Relaxed structures from a DFT study of CH3CH(CH2)NC(CH3)NCH(CH3)CH3 adsorbed on Co(0001)

They can include metastable forms and reference structures, such as a clean host or a free molecule. Learned potentials proposed many of the starting structures, and made any amorphous part.

A slab (C8Co100H16N2, net moment 164.3 μB), relaxed in rev-vdW-DF2 with the first 50 atoms held:
126
Lattice="12.3913 0 0 -6.1956 10.7311 0 0 0 22.5" pbc="T T F"
Co 0 1.431 6
Co 2.478 1.431 6
Co 4.956 1.431 6
Co 7.435 1.431 6
Co 9.913 1.431 6
Co -1.239 3.577 6
Co 1.239 3.577 6
Co 3.717 3.577 6
Co 6.196 3.577 6
Co 8.674 3.577 6
Co -2.478 5.723 6
Co 0 5.723 6
Co 2.478 5.723 6
Co 4.957 5.723 6
Co 7.435 5.723 6
Co -3.717 7.87 6
Co -1.239 7.87 6
Co 1.239 7.87 6
Co 3.717 7.87 6
Co 6.196 7.87 6
Co -4.957 10.016 6
Co -2.478 10.016 6
Co 0 10.016 6
Co 2.478 10.016 6
Co 4.957 10.016 6
Co 1.239 0.715 8.001
Co 3.717 0.715 8.001
Co 6.196 0.715 8.001
Co 8.674 0.715 8.001
Co 11.152 0.715 8.001
Co 0 2.862 8.001
Co 2.478 2.862 8.001
Co 4.957 2.862 8.001
Co 7.435 2.862 8.001
Co 9.913 2.862 8.001
Co -1.239 5.008 8.001
Co 1.239 5.008 8.001
Co 3.717 5.008 8.001
Co 6.196 5.008 8.001
Co 8.674 5.008 8.001
Co -2.478 7.154 8.001
Co 0 7.154 8.001
Co 2.478 7.154 8.001
Co 4.957 7.154 8.001
Co 7.435 7.154 8.001
Co -3.717 9.3 8.001
Co -1.239 9.3 8.001
Co 1.239 9.3 8.001
Co 3.717 9.3 8.001
Co 6.196 9.3 8.001
Co 0.001 1.421 10.03
Co 2.484 1.427 10.041
Co 4.957 1.427 10.043
Co 7.435 1.433 10.041
Co 1.247 3.579 10.029
Co 3.72 3.579 10.039
Co 6.193 3.578 10.029
Co 0.001 5.729 10.02
Co 2.481 5.732 10.038
Co 4.949 5.729 10.029
Co 7.433 5.726 10.021
Co -1.245 7.863 10.042
Co 1.24 7.878 10.04
Co 3.71 7.881 10.04
Co 6.19 7.876 10.03
Co -2.483 10.009 10.05
Co -0.002 10.015 10.041
Co 2.48 10.028 10.047
Co 4.953 10.024 10.05
Co 9.909 1.456 10.06
Co -1.246 3.574 10.052
Co 8.678 3.592 10.08
Co -2.478 5.718 10.083
Co -3.7 7.859 10.07
Co -4.949 10.005 10.051
Co 0.057 2.822 11.947
Co 1.25 0.714 11.968
Co 3.723 0.708 11.985
Co 6.193 0.708 11.986
Co 8.677 0.743 11.989
Co 11.147 0.724 11.978
Co 2.499 2.856 11.98
Co 4.955 2.857 11.983
Co 7.41 2.854 11.972
Co -1.159 4.969 11.996
Co 1.27 5.011 11.96
Co 3.713 5.003 11.985
Co 6.156 5.005 11.952
Co 0.02 7.149 11.97
Co 4.922 7.147 11.965
Co 2.475 7.16 11.986
Co 7.364 7.21 11.969
Co -3.708 9.281 12.028
Co -1.23 9.285 11.977
Co 1.238 9.307 11.988
Co 3.7 9.313 11.988
Co 6.168 9.306 11.991
Co 9.921 2.914 12.106
Co 8.574 5.051 12.071
Co -2.415 7.096 12.077
N -1.915 4.149 13.616
N -3.223 6.166 13.685
C -4.62 8.256 13.701
H -3.837 9.075 13.856
C 9.306 4.834 14.027
H -0.083 3.308 14.064
H 6.882 8.668 14.217
C 8.258 7.027 14.499
C -0.965 3.632 14.664
H 10.52 1.653 14.773
H 7.36 6.458 14.789
H 8.431 3.108 14.941
H 7.374 4.525 14.963
H -0.121 5.611 14.974
C 8.416 4.196 15.069
C 10.971 2.399 15.446
H -2.458 8.005 15.469
C -0.491 4.764 15.571
C -3.375 7.469 15.758
H -0.537 1.939 15.916
H 8.748 4.433 16.095
H 10.257 2.639 16.245
H 0.325 4.407 16.217
H -1.302 5.123 16.223
H -3.095 6.615 16.39
H -4.008 8.144 16.353

A slab (C8Co100H16N2, net moment 164.4 μB), relaxed in rev-vdW-DF2 with the first 50 atoms held:
126
Lattice="12.3913 0 0 -6.1956 10.7311 0 0 0 22.5" pbc="T T F"
Co 0 1.431 6
Co 2.478 1.431 6
Co 4.956 1.431 6
Co 7.435 1.431 6
Co 9.913 1.431 6
Co -1.239 3.577 6
Co 1.239 3.577 6
Co 3.717 3.577 6
Co 6.196 3.577 6
Co 8.674 3.577 6
Co -2.478 5.723 6
Co 0 5.723 6
Co 2.478 5.723 6
Co 4.957 5.723 6
Co 7.435 5.723 6
Co -3.717 7.87 6
Co -1.239 7.87 6
Co 1.239 7.87 6
Co 3.717 7.87 6
Co 6.196 7.87 6
Co -4.957 10.016 6
Co -2.478 10.016 6
Co 0 10.016 6
Co 2.478 10.016 6
Co 4.957 10.016 6
Co 1.239 0.715 8.001
Co 3.717 0.715 8.001
Co 6.196 0.715 8.001
Co 8.674 0.715 8.001
Co 11.152 0.715 8.001
Co 0 2.862 8.001
Co 2.478 2.862 8.001
Co 4.957 2.862 8.001
Co 7.435 2.862 8.001
Co 9.913 2.862 8.001
Co -1.239 5.008 8.001
Co 1.239 5.008 8.001
Co 3.717 5.008 8.001
Co 6.196 5.008 8.001
Co 8.674 5.008 8.001
Co -2.478 7.154 8.001
Co 0 7.154 8.001
Co 2.478 7.154 8.001
Co 4.957 7.154 8.001
Co 7.435 7.154 8.001
Co -3.717 9.3 8.001
Co -1.239 9.3 8.001
Co 1.239 9.3 8.001
Co 3.717 9.3 8.001
Co 6.196 9.3 8.001
Co 4.956 1.436 10.039
Co 7.432 1.441 10.044
Co 9.905 1.443 10.032
Co -1.234 3.573 10.042
Co 1.243 3.572 10.042
Co 3.715 3.573 10.043
Co 6.194 3.584 10.045
Co -2.485 5.713 10.042
Co 0.003 5.718 10.043
Co 2.479 5.723 10.043
Co 4.955 5.723 10.04
Co -1.237 7.872 10.021
Co 1.243 7.874 10.039
Co 3.716 7.87 10.033
Co 6.203 7.874 10.047
Co -2.484 10.016 10.034
Co 0.004 10.024 10.032
Co 2.477 10.025 10.034
Co 4.957 10.019 10.024
Co 0.017 1.416 10.06
Co 2.471 1.419 10.053
Co 8.664 3.593 10.05
Co 7.433 5.742 10.068
Co -3.724 7.864 10.064
Co -4.943 10.009 10.089
Co 11.095 0.748 11.949
Co 3.74 0.722 11.965
Co 6.195 0.719 11.984
Co 8.65 0.724 11.98
Co 2.471 2.837 11.985
Co 0.007 2.861 11.975
Co 4.952 2.867 11.988
Co 7.424 2.876 11.984
Co 9.905 2.865 11.97
Co -1.214 5.001 11.999
Co 1.251 4.997 11.983
Co 3.712 4.998 11.988
Co 6.182 5.021 11.982
Co 8.667 5.028 12.03
Co -2.409 7.096 11.973
Co 2.479 7.147 11.988
Co 4.934 7.148 11.971
Co 0.035 7.158 11.968
Co -1.193 9.291 11.95
Co 1.245 9.307 11.985
Co 3.686 9.293 11.957
Co 6.113 9.322 11.999
Co 1.22 0.678 12.101
Co 7.376 7.21 12.073
Co -3.587 9.265 12.077
N -5.514 10.168 13.601
C -2.82 6.042 13.713
N -4.194 8.148 13.666
H 8.784 5.233 13.876
C -4.328 9.491 13.993
H 11.238 0.265 14.069
H -1.93 5.63 14.228
C -3.293 7.287 14.494
C 5.929 10.664 14.66
H 0.63 1.913 14.789
H -2.389 7.853 14.775
H 2.748 0.487 14.9
H 5.089 8.679 14.945
H -2.401 9.794 14.942
C -3.441 10.13 15.038
C 0.188 1.156 15.456
H 7.416 6.34 15.481
C 5.463 9.518 15.552
C 8.34 6.869 15.76
H -0.693 1.606 15.939
H -3.782 9.905 16.063
H 0.91 0.91 16.247
H 6.279 9.15 16.192
H 4.651 9.863 16.21
H -3.424 6.194 16.361
H -4.318 7.733 16.383

A slab (C8Co100H16N2, net moment 164.3 μB), relaxed in rev-vdW-DF2 with the first 50 atoms held:
126
Lattice="12.3913 0 0 -6.1956 10.7311 0 0 0 22.5" pbc="T T F"
Co 0 1.431 6
Co 2.478 1.431 6
Co 4.956 1.431 6
Co 7.435 1.431 6
Co 9.913 1.431 6
Co -1.239 3.577 6
Co 1.239 3.577 6
Co 3.717 3.577 6
Co 6.196 3.577 6
Co 8.674 3.577 6
Co -2.478 5.723 6
Co 0 5.723 6
Co 2.478 5.723 6
Co 4.957 5.723 6
Co 7.435 5.723 6
Co -3.717 7.87 6
Co -1.239 7.87 6
Co 1.239 7.87 6
Co 3.717 7.87 6
Co 6.196 7.87 6
Co -4.957 10.016 6
Co -2.478 10.016 6
Co 0 10.016 6
Co 2.478 10.016 6
Co 4.957 10.016 6
Co 1.239 0.715 8.001
Co 3.717 0.715 8.001
Co 6.196 0.715 8.001
Co 8.674 0.715 8.001
Co 11.152 0.715 8.001
Co 0 2.862 8.001
Co 2.478 2.862 8.001
Co 4.957 2.862 8.001
Co 7.435 2.862 8.001
Co 9.913 2.862 8.001
Co -1.239 5.008 8.001
Co 1.239 5.008 8.001
Co 3.717 5.008 8.001
Co 6.196 5.008 8.001
Co 8.674 5.008 8.001
Co -2.478 7.154 8.001
Co 0 7.154 8.001
Co 2.478 7.154 8.001
Co 4.957 7.154 8.001
Co 7.435 7.154 8.001
Co -3.717 9.3 8.001
Co -1.239 9.3 8.001
Co 1.239 9.3 8.001
Co 3.717 9.3 8.001
Co 6.196 9.3 8.001
Co 2.482 1.433 10.031
Co 4.959 1.434 10.036
Co 7.433 1.432 10.026
Co 1.232 3.58 10.03
Co 3.715 3.585 10.037
Co 6.185 3.583 10.026
Co 8.67 3.579 10.008
Co -0.005 5.719 10.041
Co 2.477 5.731 10.04
Co 4.946 5.735 10.039
Co 7.424 5.732 10.029
Co -3.714 7.856 10.046
Co -1.243 7.863 10.046
Co 1.237 7.87 10.041
Co 3.718 7.883 10.047
Co 6.19 7.877 10.05
Co -4.959 10.009 10.025
Co -2.471 10.012 10.032
Co 0.002 10.013 10.042
Co 2.478 10.019 10.043
Co -0.007 1.428 10.073
Co 9.923 1.445 10.085
Co -1.232 3.57 10.091
Co -2.46 5.713 10.063
Co 4.95 10.046 10.067
Co 7.389 2.859 11.943
Co -3.7 9.293 11.947
Co 1.301 0.671 11.958
Co 3.748 0.71 11.968
Co 6.198 0.711 11.98
Co 8.652 0.709 11.971
Co 0.079 2.814 12.045
Co 2.503 2.865 11.964
Co 4.949 2.857 11.983
Co 1.253 5.005 11.97
Co 3.71 5.013 11.985
Co 6.154 4.999 11.963
Co 8.6 5.061 11.951
Co -2.47 7.142 12.018
Co 0.008 7.142 11.977
Co 2.476 7.161 11.988
Co 4.938 7.165 11.989
Co 7.41 7.152 12.001
Co -1.232 9.295 11.981
Co 1.237 9.294 11.986
Co 3.72 9.328 11.995
Co 6.187 9.303 11.969
Co 11.164 0.774 12.147
Co 9.807 2.912 12.051
Co -1.181 4.961 12.075
N -0.725 2.054 13.688
N -2.06 4.073 13.656
C -3.447 6.171 13.669
H -2.646 6.969 13.842
H 1.724 0.671 14
C 10.446 2.73 13.982
H 8.057 6.599 14.18
C 9.399 4.924 14.461
H -5.843 10.338 14.512
H 1.687 3.138 14.666
H 8.495 4.35 14.72
C 0.934 0.504 14.773
H 8.467 2.317 14.769
C 0.056 1.726 14.929
H 9.638 1.004 14.963
C 9.518 2.095 15
C 0.869 2.943 15.38
H 0.248 3.848 15.427
H -1.361 5.921 15.486
H 1.489 0.308 15.705
H -0.681 1.492 15.717
C -2.265 5.348 15.744
H 9.717 2.437 16.03
H 1.307 2.763 16.375
H -1.966 4.484 16.355
H -2.926 5.984 16.351

A slab (C8Co100H16N2, net moment 164.2 μB), relaxed in rev-vdW-DF2 with the first 50 atoms held:
126
Lattice="12.3913 0 0 -6.1956 10.7311 0 0 0 22.5" pbc="T T F"
Co 0 1.431 6
Co 2.478 1.431 6
Co 4.956 1.431 6
Co 7.435 1.431 6
Co 9.913 1.431 6
Co -1.239 3.577 6
Co 1.239 3.577 6
Co 3.717 3.577 6
Co 6.196 3.577 6
Co 8.674 3.577 6
Co -2.478 5.723 6
Co 0 5.723 6
Co 2.478 5.723 6
Co 4.957 5.723 6
Co 7.435 5.723 6
Co -3.717 7.87 6
Co -1.239 7.87 6
Co 1.239 7.87 6
Co 3.717 7.87 6
Co 6.196 7.87 6
Co -4.957 10.016 6
Co -2.478 10.016 6
Co 0 10.016 6
Co 2.478 10.016 6
Co 4.957 10.016 6
Co 1.239 0.715 8.001
Co 3.717 0.715 8.001
Co 6.196 0.715 8.001
Co 8.674 0.715 8.001
Co 11.152 0.715 8.001
Co 0 2.862 8.001
Co 2.478 2.862 8.001
Co 4.957 2.862 8.001
Co 7.435 2.862 8.001
Co 9.913 2.862 8.001
Co -1.239 5.008 8.001
Co 1.239 5.008 8.001
Co 3.717 5.008 8.001
Co 6.196 5.008 8.001
Co 8.674 5.008 8.001
Co -2.478 7.154 8.001
Co 0 7.154 8.001
Co 2.478 7.154 8.001
Co 4.957 7.154 8.001
Co 7.435 7.154 8.001
Co -3.717 9.3 8.001
Co -1.239 9.3 8.001
Co 1.239 9.3 8.001
Co 3.717 9.3 8.001
Co 6.196 9.3 8.001
Co -0.005 1.426 10.043
Co 2.474 1.428 10.038
Co 4.957 1.428 10.029
Co 7.445 1.429 10.049
Co -1.248 3.561 10.043
Co 1.23 3.571 10.039
Co 3.705 3.58 10.029
Co 6.192 3.581 10.018
Co 8.686 3.582 10.039
Co -2.482 5.733 10.039
Co -0.007 5.717 10.026
Co 2.47 5.723 10.033
Co 4.949 5.728 10.037
Co 7.437 5.731 10.044
Co -3.717 7.879 10.043
Co 1.23 7.874 10.036
Co 3.713 7.871 10.036
Co 6.194 7.872 10.042
Co -4.952 10.016 10.043
Co 4.954 10.015 10.04
Co 9.899 1.42 10.064
Co -1.235 7.896 10.067
Co -2.461 10.014 10.061
Co -0.002 10.03 10.103
Co 2.463 10.018 10.055
Co 4.934 2.914 11.944
Co 1.237 0.711 11.987
Co 3.703 0.735 11.963
Co 11.146 0.701 11.981
Co -0.008 2.847 11.979
Co 2.473 2.861 11.981
Co 9.902 2.851 12.02
Co 7.447 2.95 11.962
Co -1.244 4.994 11.95
Co 1.242 4.98 11.966
Co 3.705 5.016 11.983
Co 6.169 5.041 11.965
Co 8.662 5.032 12.011
Co -0.008 7.089 11.959
Co 2.494 7.138 11.962
Co -2.492 7.163 11.97
Co 4.958 7.162 11.985
Co 7.434 7.172 11.983
Co 1.251 9.224 12.033
Co -3.693 9.309 11.989
Co 3.73 9.291 11.971
Co 6.205 9.304 11.986
Co 8.658 0.651 12.065
Co 6.164 0.858 12.056
Co -1.19 9.305 12.14
N 7.437 0.961 13.636
C 8.58 3.2 13.694
N 0.179 9.509 13.672
H 9.668 2.91 13.871
C 6.329 0.175 13.95
H 0.177 6.693 14.013
H 8.496 4.181 14.203
C 7.72 2.175 14.466
H -1.404 7.38 14.555
H 2.333 7.93 14.608
H 6.773 2.672 14.735
H 4.986 1.677 14.763
C -0.331 7.312 14.793
H 4.431 0.003 14.932
C 0.314 8.676 14.915
C 5.317 0.651 14.977
C 1.784 8.561 15.328
H 2.275 9.544 15.348
H 9.395 1.234 15.472
C 8.448 1.727 15.74
H -0.209 6.745 15.729
H -0.226 9.213 15.714
H 5.714 0.632 16.006
H 7.846 1.024 16.334
H 1.866 8.104 16.326
H 8.671 2.603 16.366
